Relaxed point defects in PaOBr3 (C2/m)

Each is one defect in a periodic cell, named by the atoms that it adds and removes. Nearby atoms may have rearranged, and its site needn't be the most stable one. Unless it was free, the lattice is the bulk crystal's, which may come from another functional.

Zr in place of one Pa atom (Br30O10Pa9Zr, charge +3), loosely relaxed in r2SCAN+rVV10:
50
Lattice="-4.2068 0 8.758 -8.4386 -9.9797 0.4477 8.4386 -9.9797 -0.4477" pbc="T T T"
Br 2.56 -10.018 0.372
Br 2.538 -5.961 0.375
Br 2.503 -14.133 0.461
Br -6.011 -11.944 0.84
Br -6.065 -8.086 1.094
Br -0.348 -12.002 2.132
Br -0.357 -7.977 2.136
Br -0.381 -3.975 2.199
Br -0.37 -16.074 2.283
Pa 2.278 -11.959 2.526
Pa 2.295 -7.982 2.507
Br -8.774 -10.06 2.606
Br 4.924 -12.006 2.73
Br 4.946 -7.986 2.756
Zr -6.206 -10.17 2.923
Pa -6.168 -13.982 2.966
Br -3.509 -13.922 3.136
Br -3.625 -10.019 3.075
Pa -6.195 -5.962 3.087
Br -3.57 -6.157 3.287
O 2.166 -9.971 3.382
O 2.175 -5.98 3.386
O 2.178 -13.995 3.457
O -6.271 -11.962 3.897
O -6.359 -8.45 4.254
O 2.08 -11.956 4.834
O 2.108 -7.975 4.83
O -6.335 -9.676 5.146
O -6.341 -13.978 5.279
O -6.392 -6.049 5.342
Br -0.686 -9.938 5.464
Br -0.66 -5.961 5.512
Br -0.668 -13.93 5.55
Pa 1.975 -13.902 5.747
Pa 1.976 -9.951 5.704
Pa 1.997 -6.002 5.711
Br -9.076 -11.912 5.92
Pa -6.442 -12.026 6.111
Br 4.617 -9.954 6.09
Br -9.121 -7.934 6.253
Br -3.819 -11.898 6.437
Pa -6.5 -7.837 6.519
Br -3.809 -15.932 6.556
Br -3.827 -3.95 6.554
Br -3.864 -7.908 6.734
Br 1.725 -11.907 7.868
Br 1.731 -7.945 7.865
Br -6.673 -13.878 8.273
Br -6.657 -10.071 8.289
Br -6.705 -5.801 8.466

Zr in place of one Pa atom (Br30O10Pa9Zr, charge +2, atomic moments summing to 0.7 μB), loosely relaxed in r2SCAN+rVV10:
50
Lattice="-4.2068 0 8.758 -8.4386 -9.9797 0.4477 8.4386 -9.9797 -0.4477" pbc="T T T"
Br 2.56 -10.01 0.377
Br 2.539 -5.96 0.375
Br 2.494 -14.123 0.455
Br -6.006 -11.944 0.844
Br -6.075 -8.066 1.092
Br -0.341 -11.992 2.135
Br -0.346 -7.975 2.126
Br -0.372 -3.967 2.198
Br -0.373 -16.048 2.297
Pa 2.281 -11.95 2.528
Pa 2.301 -7.98 2.506
Br -8.763 -10.047 2.609
Br 4.921 -12.02 2.723
Br 4.942 -7.982 2.743
Zr -6.204 -10.176 2.914
Pa -6.163 -13.983 2.957
Br -3.51 -13.917 3.144
Br -3.63 -10.001 3.072
Pa -6.198 -5.952 3.078
Br -3.57 -6.137 3.281
O 2.175 -9.971 3.387
O 2.182 -5.981 3.387
O 2.178 -13.992 3.453
O -6.268 -11.962 3.897
O -6.357 -8.456 4.251
O 2.076 -11.958 4.835
O 2.105 -7.975 4.831
O -6.336 -9.679 5.146
O -6.342 -13.979 5.278
O -6.395 -6.05 5.335
Br -0.68 -9.938 5.479
Br -0.652 -5.96 5.52
Br -0.662 -13.935 5.557
Pa 1.974 -13.903 5.747
Pa 1.975 -9.954 5.713
Pa 1.998 -6.007 5.71
Br -9.078 -11.911 5.926
Pa -6.444 -12.034 6.111
Br 4.602 -9.967 6.1
Br -9.124 -7.936 6.251
Br -3.823 -11.909 6.445
Pa -6.499 -7.839 6.511
Br -3.815 -15.941 6.558
Br -3.842 -3.968 6.556
Br -3.866 -7.915 6.725
Br 1.725 -11.933 7.865
Br 1.733 -7.947 7.867
Br -6.67 -13.886 8.273
Br -6.655 -10.072 8.289
Br -6.712 -5.815 8.462
